Relaxed point defects in SrTaO2N (P212121)

Each is one defect in a periodic cell, named by the atoms that it adds and removes. Nearby atoms may have rearranged, and its site needn't be the most stable one. Unless it was free, the lattice is the bulk crystal's, which may come from another functional.

F in place of one O atom (FN40O79Sr40Ta40, charge +1), relaxed in r2SCAN:
200
Lattice="5.7408 7.9696 -11.4755 5.7408 -7.9696 -11.4755 -11.4817 7.9696 -5.7378" pbc="T T T"
Ta -0.186 7.945 -24.5
Ta 5.846 3.978 -24.386
Sr 2.893 5.943 -24.407
O 0.079 5.999 -24.074
N 1.444 3.787 -22.956
F 1.456 8.314 -22.979
O -1.417 3.783 -22.935
O 4.311 3.783 -22.942
N -1.389 8.136 -22.939
O -2.871 5.97 -21.796
O 2.807 5.997 -21.831
Ta 8.652 -0.001 -21.582
Sr 5.729 1.997 -21.521
Ta -2.972 3.979 -21.516
Ta 2.768 3.992 -21.518
Sr -0.034 5.938 -21.494
Ta -2.751 7.964 -21.525
Ta -2.973 11.954 -21.518
O 2.879 1.994 -21.237
O 8.621 1.977 -21.228
O -2.866 9.958 -21.246
O 1.411 7.76 -20.163
N 4.29 -0.186 -20.074
O 7.149 -0.224 -20.126
N 9.994 -0.23 -20.089
O -1.448 4.197 -20.065
N 1.432 4.155 -20.084
O 4.301 4.235 -20.082
N 7.178 4.154 -20.083
N -1.449 7.788 -20.069
O -0.001 1.986 -18.928
O 5.729 1.993 -18.936
O 0.002 9.958 -18.924
Sr 8.556 -2.002 -18.653
Sr -2.885 5.983 -18.662
Ta -0.091 -0.003 -18.63
Ta 5.639 -0.002 -18.641
Sr -2.86 1.997 -18.633
Sr 2.878 1.99 -18.637
Sr 8.602 2.002 -18.637
Ta 0.102 3.977 -18.646
Ta 5.842 3.983 -18.646
Sr 2.869 5.952 -18.621
Ta -0.104 7.967 -18.639
Sr -2.865 9.959 -18.646
O 5.746 -2 -18.371
O 0.013 5.976 -18.379
O 5.765 5.977 -18.344
O 7.207 0.212 -17.254
O 1.472 8.171 -17.261
O -4.305 0.203 -17.22
N -1.428 0.176 -17.206
O 1.453 0.21 -17.239
N 4.32 0.175 -17.206
N -4.297 3.807 -17.22
O -1.419 3.761 -17.194
N 1.443 3.808 -17.217
O 4.31 3.765 -17.209
N 7.179 3.796 -17.217
N -1.417 8.145 -17.206
O -4.285 8.179 -17.24
O -1.428 11.731 -17.205
N -4.298 11.777 -17.22
O 2.881 -1.997 -16.062
O -2.858 5.973 -16.063
O 2.887 5.97 -16.049
Sr -0.001 -1.998 -15.761
Sr 5.735 -1.995 -15.77
Ta -2.763 -0.004 -15.769
Ta 2.971 -0.007 -15.765
Sr -5.737 2.007 -15.812
Sr 0.016 1.98 -15.777
Sr 5.756 1.974 -15.786
Ta -2.968 3.984 -15.785
Ta 2.771 3.973 -15.776
Sr -5.747 5.969 -15.767
Sr -0.013 5.96 -15.774
Ta -2.776 7.965 -15.779
Ta 2.966 7.964 -15.766
Sr -5.728 9.949 -15.785
Sr 0.01 9.958 -15.789
Ta -2.969 11.947 -15.781
Sr -5.754 13.912 -15.801
Sr 5.727 5.952 -15.747
O -2.879 1.987 -15.506
O 2.864 1.985 -15.5
O -2.875 9.954 -15.502
N 7.167 -3.81 -14.352
O 1.421 -0.22 -14.367
O 7.158 -0.218 -14.375
O -4.32 7.747 -14.373
O 1.417 7.746 -14.378
N -4.311 12.124 -14.352
N 1.435 -3.81 -14.345
O 4.297 -3.78 -14.331
O -4.315 -0.211 -14.316
N -1.44 -0.181 -14.343
N 4.296 -0.183 -14.337
N -4.308 4.154 -14.349
O -1.451 4.188 -14.319
N 1.427 4.159 -14.35
O 4.297 4.189 -14.331
N 7.174 4.158 -14.348
N -1.452 7.782 -14.34
N 4.295 7.8 -14.336
O -1.44 12.166 -14.336
O 5.746 -5.981 -13.182
O -5.753 1.973 -13.205
O -0.01 1.989 -13.184
O 5.741 1.987 -13.191
O -5.755 9.965 -13.193
O -0.005 9.957 -13.194
Sr 2.888 -5.957 -12.92
Ta 5.843 -3.983 -12.912
Sr 2.862 -1.986 -12.914
Ta -0.114 -0.003 -12.883
Ta 5.643 -0.005 -12.906
Sr -2.816 2.041 -12.924
Sr 2.878 1.985 -12.898
Ta -5.636 3.969 -12.914
Ta 0.106 3.983 -12.908
Ta 5.843 3.971 -12.913
Sr -2.887 5.978 -12.914
Sr 2.869 5.961 -12.938
Ta -5.837 7.967 -12.9
Ta -0.121 7.964 -12.918
Sr -2.866 9.964 -12.9
Ta -5.634 11.96 -12.908
O 0.009 -1.998 -12.633
O 5.741 -1.996 -12.63
O -5.73 5.968 -12.632
O 0.014 5.977 -12.627
O 5.734 5.971 -12.642
N 1.443 -4.176 -11.475
O 4.316 -4.214 -11.465
N -1.458 0.167 -11.474
O 1.439 0.213 -11.488
N 4.314 0.175 -11.47
O -7.169 3.763 -11.471
N -4.297 3.779 -11.481
O -1.419 3.764 -11.454
N 1.449 3.796 -11.481
O 4.324 3.765 -11.453
N -7.162 8.141 -11.466
N -1.423 8.141 -11.47
N 4.307 8.144 -11.47
O -4.286 8.187 -11.504
O 1.452 8.204 -11.505
O 2.874 -2.001 -10.321
O -8.612 5.976 -10.326
O -2.871 5.967 -10.322
O 2.858 5.977 -10.348
Ta 2.777 -3.994 -10.04
Sr 0.036 -2.012 -10.031
Ta 2.976 -0.004 -10.028
Sr -5.772 2.025 -10.025
Sr 0.028 1.992 -10.047
Ta -2.972 3.971 -10.037
Ta 2.773 3.984 -10.041
Sr -5.741 5.968 -10.033
Sr -0.031 5.954 -10.028
Ta -8.489 7.963 -10.015
Ta -2.771 7.965 -10.032
Sr -5.724 9.955 -10.047
Ta -2.691 -0.024 -9.917
O 2.877 1.992 -9.755
O -8.611 9.956 -9.759
O -2.862 1.972 -9.749
O 4.304 -3.775 -8.6
N -1.408 -0.228 -8.581
O 1.428 -0.225 -8.618
N 4.302 -0.186 -8.601
O -7.178 4.188 -8.606
N -4.312 4.154 -8.611
O -1.451 4.195 -8.587
N 1.425 4.154 -8.615
O 4.294 4.237 -8.582
O -4.324 7.748 -8.634
N -7.179 7.782 -8.595
O -0.016 1.978 -7.464
Sr 2.885 -2.006 -7.18
Sr 2.904 2.007 -7.162
Ta -5.64 3.982 -7.167
Ta 0.097 3.973 -7.172
Sr -8.614 5.97 -7.173
Sr -2.879 5.979 -7.179
Ta -0.041 0 -7.095
Sr -2.851 2.014 -7.136
O -5.742 5.974 -6.892
O 1.461 0.236 -5.761
N -1.409 0.175 -5.725
N -4.298 3.807 -5.741
O -1.422 3.754 -5.721
N 1.444 3.794 -5.747
O -8.615 5.975 -4.575
Sr 0.006 2.002 -4.29
Ta -2.969 3.987 -4.301
O -2.882 1.987 -4.034
O 1.419 -0.224 -2.889
Ta -0.092 -0.004 -1.43
